Relaxed structures: F-43m GaP(110) on Cc Cu2SiSe3(010)

2 cells of GaP(110) on 1 of Cu2SiSe3(010), with [1-1-2] along [100]; the film is strained by +1.3% and −0.6% in the plane and +0.1% along its normal. The learned potential PET-MAD placed the film on the substrate, for up to three pairs of terminations. DFT then relaxed up to 6 Å on each side of the interface, with the rest of the substrate held and the rest of the film rigid, and the same atoms of each slab alone.

The interface (16 Cu, 20 Ga, 20 P, 24 Se and 8 Si atoms), relaxed in r2SCAN+rVV10:
88
Lattice="6.6531 0 0 2.1079 6.3166 0 0 0 56" pbc="T T F"
Se 4.475 5.409 7.431
Se 6.721 2.44 7.59
Si 4.844 3.396 8.286
Cu 0.564 0.263 8.436
Cu 5.365 6.154 9.53
Se 3.399 2.298 9.583
Cu 1.105 3.074 9.676
Se 7.728 5.5 9.802
Cu 4.363 3.161 11.591
Se 4.387 5.552 11.645
Si 2.21 6.156 11.62
Se 6.661 2.242 11.699
Se 7.708 5.404 13.543
Se 3.349 2.386 13.613
Si 1.179 3.006 13.614
Cu 5.435 6.314 13.639
Se 6.693 2.358 15.452
Cu 2.163 6.3 15.487
Cu 4.435 3.141 15.602
Se 4.42 5.517 15.637
Se 3.327 2.246 17.546
Cu 1.054 3.156 17.451
Se 7.73 5.544 17.477
Si 5.559 6.164 17.475
Se 4.381 5.404 19.386
Se 6.676 2.386 19.456
Si 4.506 3.006 19.457
Cu 2.108 6.314 19.481
Se 3.366 2.358 21.295
Cu 5.489 6.3 21.33
Cu 1.109 3.141 21.445
Se 7.747 5.517 21.48
Cu 4.381 3.156 23.293
Se 4.403 5.544 23.319
Si 2.233 6.164 23.318
Se 6.654 2.246 23.389
Se 7.705 5.399 25.233
Se 3.347 2.358 25.267
Si 1.188 2.998 25.292
Cu 5.425 6.285 25.349
Se 6.7 2.369 27.132
Cu 4.448 3.116 27.228
Cu 2.171 6.309 27.171
Se 4.405 5.485 27.349
Se 3.326 2.247 29.149
Se 7.646 5.501 29.115
Cu 1.04 3.066 29.202
Si 5.435 6.238 29.218
P 6.683 2.344 31.024
P 4.342 5.448 31.049
Ga 6.656 0.037 31.15
Ga 4.488 3.045 31.168
P 3.271 2.307 33.028
Ga 1.032 3.07 32.989
P 7.673 5.437 33.016
Ga 5.461 6.264 33.006
P 6.61 2.3 34.941
Ga 4.389 3.091 34.942
P 4.337 5.458 34.922
Ga 2.108 6.257 34.937
P 3.282 2.298 36.859
Ga 1.056 3.093 36.858
P 7.663 5.457 36.859
Ga 5.437 6.251 36.858
P 6.609 2.298 38.783
Ga 4.383 3.093 38.783
P 4.336 5.457 38.783
Ga 2.11 6.251 38.783
P 3.282 2.298 40.707
Ga 1.056 3.093 40.707
P 7.663 5.457 40.707
Ga 5.437 6.251 40.707
P 6.609 2.298 42.631
Ga 4.383 3.093 42.631
P 4.336 5.457 42.631
Ga 2.11 6.251 42.631
Ga 1.071 3.098 44.531
Ga 5.452 6.256 44.531
P 3.304 2.309 44.568
P 7.684 5.468 44.568
P 6.615 2.294 46.464
Ga 4.39 3.087 46.545
P 4.343 5.452 46.464
Ga 2.117 6.246 46.545
Ga 3.643 0.153 48.004
Ga 1.371 3.311 48.004
P 3.419 2.389 48.595
P 7.799 5.547 48.595

The strained slab of F-43m GaP(110) alone (20 Ga and 20 P atoms), relaxed in r2SCAN+rVV10:
40
Lattice="6.6531 0 0 2.1079 6.3166 0 0 0 30.72" pbc="T T F"
P 6.736 2.397 6.51
P 4.463 5.556 6.511
Ga 0.307 0.162 7.101
Ga 4.688 3.32 7.102
P 3.279 2.307 8.645
Ga 1.055 3.103 8.559
P 7.659 5.466 8.645
Ga 5.435 6.262 8.559
P 6.62 2.324 10.537
P 4.347 5.482 10.537
Ga 4.39 3.116 10.574
Ga 2.118 6.274 10.574
P 3.271 2.316 12.473
Ga 1.046 3.111 12.473
P 7.652 5.474 12.473
Ga 5.426 6.269 12.473
P 6.598 2.316 14.397
Ga 4.372 3.111 14.397
P 4.325 5.474 14.397
Ga 2.1 6.269 14.397
P 3.271 2.316 16.322
Ga 1.046 3.111 16.321
P 7.652 5.474 16.322
Ga 5.426 6.269 16.321
P 6.598 2.316 18.246
Ga 4.372 3.111 18.246
P 4.325 5.474 18.246
Ga 2.1 6.269 18.246
Ga 1.06 3.116 20.145
Ga 5.441 6.274 20.145
P 3.293 2.327 20.182
P 7.674 5.486 20.182
P 6.605 2.312 22.078
P 4.332 5.47 22.078
Ga 4.379 3.105 22.159
Ga 2.107 6.264 22.159
Ga 3.633 0.171 23.619
Ga 1.36 3.329 23.619
P 3.408 2.407 24.21
P 7.789 5.565 24.21
